Relaxed structures: P21/c La2Si2O7(001) on P42/mnm TiO2(101)

1 cell of La2Si2O7(001) on 2 of TiO2(101), with [100] along [10-1]; the film is strained by +4.9% and +0.6% in the plane and −2.3% along its normal. The learned potential PET-MAD placed the film on the substrate, for up to three pairs of terminations. DFT then relaxed up to 6 Å on each side of the interface, with the rest of the substrate held and the rest of the film rigid, and the same atoms of each slab alone.

The strained slab of P21/c La2Si2O7(001) alone (12 La, 42 O and 12 Si atoms), relaxed in r2SCAN+rVV10:
66
Lattice="0 5.4581 0 -9.175 0 0 0 0 33.6" pbc="T T F"
O -2.813 2.577 6.903
La -1.679 4.233 7.876
O -3.291 0.16 7.961
Si -3.554 1.741 8.078
O -5.077 2.133 8.377
O -6.471 4.934 9.215
O -0.491 0.484 9.308
La -7.016 1.79 9.311
O -2.618 2.28 9.405
O -0.184 3.073 9.592
Si -1.161 1.808 9.986
Si -6.084 4.671 10.746
O -6.742 3.256 11.242
O -4.51 4.765 11.181
O -6.924 0.434 11.502
O -1.152 1.526 11.57
La -0.041 4.678 11.569
O -2.172 4.177 12.457
Si -3.748 4.539 12.617
La -6.512 1.943 13.363
O -4.42 3.307 13.452
O -3.931 0.421 13.566
O -8.496 3.438 13.63
O -8.991 0.543 13.707
La -1.948 1.897 13.815
Si -8.304 4.785 14.543
O -6.741 5.194 14.686
O -5.733 2.346 15.584
La -4.669 4.634 15.628
O -2.339 3.362 15.756
O -2.208 0.502 16.017
O -9.064 4.58 15.974
Si -1.449 4.581 16.428
Si -5.853 2.054 17.169
O -5.097 0.674 17.58
O -7.415 2.058 17.62
O -4.962 3.271 17.843
La -2.634 1.997 17.973
O -1.568 4.293 18.013
O -0.562 1.453 18.922
Si -8.172 1.856 19.053
La -5.36 4.735 19.783
O -7.489 0.636 19.887
O -3.378 0.762 20.032
O -7.966 3.202 19.967
O -2.879 3.332 20.146
La -0.785 4.692 20.234
Si -3.579 2.105 20.957
O -5.154 2.439 21.075
La -7.267 1.966 22.031
O -6.15 5.075 22.023
O -0.392 0.742 22.089
O -0.574 3.379 22.334
O -2.817 1.881 22.393
Si -1.242 1.97 22.83
Si -6.177 4.822 23.61
O -7.178 3.58 24.01
O -6.826 0.715 24.25
O -4.741 4.313 24.22
La -0.323 4.848 24.279
O -0.866 1.72 24.364
O -2.265 4.532 25.197
Si -3.789 4.872 25.539
O -4.093 0.987 25.654
La -5.673 2.398 25.723
O -4.496 4.007 26.709

The interface (12 La, 106 O, 12 Si and 32 Ti atoms), relaxed in r2SCAN+rVV10:
162
Lattice="0 5.4581 0 -9.175 0 0 0 0 53.76" pbc="T T F"
O -8.214 1.795 6.956
O -3.626 1.795 6.956
O -7.845 4.523 6.957
O -3.257 4.523 6.957
Ti -8.947 0.342 7.761
Ti -4.359 0.342 7.761
Ti -7.109 3.07 7.761
Ti -2.522 3.07 7.761
O -5.978 1.435 8.401
O -1.391 1.435 8.401
O -5.492 4.165 8.402
O -0.904 4.165 8.402
O -8.252 0.213 9.433
O -3.664 0.213 9.433
O -7.805 2.943 9.434
O -3.218 2.943 9.434
Ti -6.774 1.361 10.113
Ti -2.187 1.361 10.113
Ti -4.694 4.089 10.111
Ti -0.107 4.089 10.111
O -5.501 2.569 10.902
O -0.913 2.569 10.902
O -5.969 5.298 10.903
O -1.381 5.298 10.903
O -7.771 1.347 11.871
O -3.183 1.347 11.871
O -8.284 4.076 11.873
O -3.697 4.076 11.873
Ti -4.588 2.554 12.639
Ti 0 2.554 12.639
Ti -6.881 5.283 12.639
Ti -2.294 5.283 12.639
O -5.485 0.998 13.396
O -0.898 0.998 13.396
O -5.983 3.727 13.396
O -1.396 3.727 13.396
O -8.277 2.507 14.369
O -3.689 2.507 14.369
O -7.779 5.237 14.369
O -3.192 5.237 14.369
Ti -4.588 0.952 15.125
Ti 0 0.952 15.125
Ti -6.881 3.681 15.125
Ti -2.294 3.681 15.125
O -5.983 2.125 15.881
O -1.396 2.125 15.881
O -5.485 4.854 15.881
O -0.898 4.854 15.881
O -8.277 0.905 16.854
O -3.689 0.905 16.854
O -7.779 3.634 16.854
O -3.192 3.634 16.854
Ti -6.881 2.078 17.61
Ti -2.294 2.078 17.61
Ti -4.588 4.807 17.61
Ti 0 4.807 17.61
O -5.983 0.522 18.367
O -1.396 0.522 18.367
O -5.485 3.251 18.367
O -0.898 3.251 18.367
O -7.779 2.032 19.34
O -3.192 2.032 19.34
O -8.277 4.761 19.34
O -3.689 4.761 19.34
Ti -6.881 0.476 20.096
Ti -2.294 0.476 20.096
Ti -4.588 3.205 20.096
Ti 0 3.205 20.096
O -0.883 1.668 20.825
O -5.499 1.669 20.864
O -5.992 4.381 20.869
O -1.393 4.402 20.867
O -7.758 0.424 21.85
O -3.21 0.458 21.817
O -8.247 3.156 21.841
O -3.701 3.188 21.826
Ti -4.616 1.724 22.577
Ti -6.928 4.259 22.604
Ti -2.325 4.463 22.568
Ti -9.015 1.576 22.699
O -1.364 2.787 23.229
O -5.507 0.055 23.301
O -0.883 0.051 23.345
O -5.973 2.792 23.403
O -3.679 1.571 24.25
O -3.148 4.301 24.298
O -8.321 1.591 24.401
O -7.795 4.299 24.36
Ti -2.18 2.63 24.798
Ti -4.703 5.434 24.903
Ti -0.049 5.25 25.069
Ti -6.588 2.755 25.358
O -1.551 1.168 25.794
O -5.748 1.251 25.803
O -1.031 3.817 25.844
O -5.309 3.963 25.805
O -8.249 0.244 26.743
O -7.51 3.217 27.079
La -0.349 2.076 27.496
Si -7.937 4.585 27.888
O -0.196 4.31 28.631
O -6.834 5.059 28.949
O -1.701 1.733 29.335
La -2.545 4.746 29.487
O -4.461 0.631 29.609
O -4.706 3.602 29.873
Si -5.587 4.963 29.99
Si -1.426 1.939 30.922
O -9.017 1.902 31.276
O -2.135 3.327 31.368
O -6.021 5.282 31.523
O -2.244 0.684 31.566
La -4.682 1.975 31.629
O -6.74 2.529 32.644
Si -8.299 2.116 32.745
O -9.014 3.339 33.547
La -1.932 4.702 33.458
O -8.525 0.766 33.661
O -3.916 3.208 33.724
O -4.41 0.644 33.802
La -6.542 4.748 33.91
Si -3.723 1.86 34.638
O -2.161 1.451 34.781
La -0.088 2.011 35.723
O -1.152 4.299 35.679
O -6.934 3.283 35.851
O -6.802 0.686 36.112
O -4.484 2.065 36.068
Si -6.043 2.064 36.523
Si -1.273 4.592 37.263
O -0.516 0.513 37.675
O -2.834 4.588 37.715
O -0.381 3.375 37.938
O -6.163 2.352 38.108
La -7.229 4.648 38.068
O -5.157 5.192 39.016
Si -3.591 4.789 39.148
La -0.78 1.91 39.877
O -2.908 0.551 39.982
O -7.972 0.425 40.126
O -3.385 3.444 40.062
O -7.474 3.313 40.241
La -5.379 1.954 40.328
Si -8.173 4.54 41.051
O -0.573 4.206 41.17
O -1.356 1.487 42.143
La -2.601 4.741 42.162
O -5.04 0.471 42.305
O -5.221 3.297 42.439
O -7.458 4.77 42.51
Si -5.9 4.68 42.95
Si -1.64 1.831 43.709
O -2.64 3.11 43.859
O -2.622 0.623 44.215
La -4.687 1.868 44.261
O -0.24 2.064 44.479
O -5.686 4.832 44.56
O -6.837 2.183 45.291
Si -8.412 1.82 45.728
O -8.511 0.299 46.206
La -7.012 4.31 46.493
O -8.623 2.897 46.911

The strained slab of P21/c La2Si2O7(001) alone (12 La, 42 O and 12 Si atoms), relaxed in r2SCAN+rVV10:
66
Lattice="0 5.4581 0 -9.175 0 0 0 0 33.6" pbc="T T F"
O -7.854 3.769 6.758
La -0.254 2.333 7.231
O -7.863 0.916 7.42
Si -8.042 4.869 7.928
O -0.461 4.57 8.345
O -1.59 1.891 9.153
O -7.051 4.6 9.187
O -4.657 0.59 9.464
La -2.597 4.817 9.452
O -4.657 3.576 9.866
Si -5.662 4.858 9.981
Si -1.376 2.012 10.766
O -8.987 1.909 11.188
O -2.058 3.394 11.276
O -2.243 0.763 11.396
O -5.969 5.239 11.533
La -4.689 1.931 11.554
O -6.72 2.523 12.568
Si -8.282 2.125 12.661
La -1.908 4.714 13.378
O -8.99 3.351 13.467
O -8.501 0.778 13.581
O -3.892 3.22 13.644
O -4.386 0.656 13.722
La -6.518 4.76 13.83
Si -3.7 1.872 14.558
O -2.137 1.463 14.701
La -0.065 2.023 15.643
O -1.128 4.311 15.599
O -6.91 3.295 15.771
O -6.778 0.698 16.032
O -4.46 2.077 15.989
Si -6.019 2.076 16.443
Si -1.249 4.603 17.183
O -0.492 0.525 17.595
O -2.811 4.6 17.635
O -0.357 3.387 17.858
O -6.139 2.364 18.028
La -7.205 4.66 17.988
O -5.133 5.204 18.937
Si -3.567 4.801 19.068
La -0.756 1.922 19.797
O -2.884 0.563 19.902
O -7.949 0.437 20.046
O -3.362 3.455 19.982
La -5.355 1.965 20.249
O -7.45 3.325 20.161
Si -8.149 4.552 20.971
O -0.549 4.218 21.09
O -1.332 1.499 22.064
La -2.577 4.753 22.082
O -5.017 0.482 22.225
O -5.197 3.309 22.359
O -7.434 4.782 22.43
Si -5.876 4.692 22.871
Si -1.616 1.843 23.63
O -2.616 3.121 23.779
O -2.598 0.635 24.136
La -4.663 1.88 24.182
O -0.216 2.076 24.399
O -5.662 4.844 24.48
O -6.813 2.195 25.212
Si -8.388 1.831 25.648
O -8.487 0.311 26.126
La -6.988 4.322 26.413
O -8.599 2.909 26.831
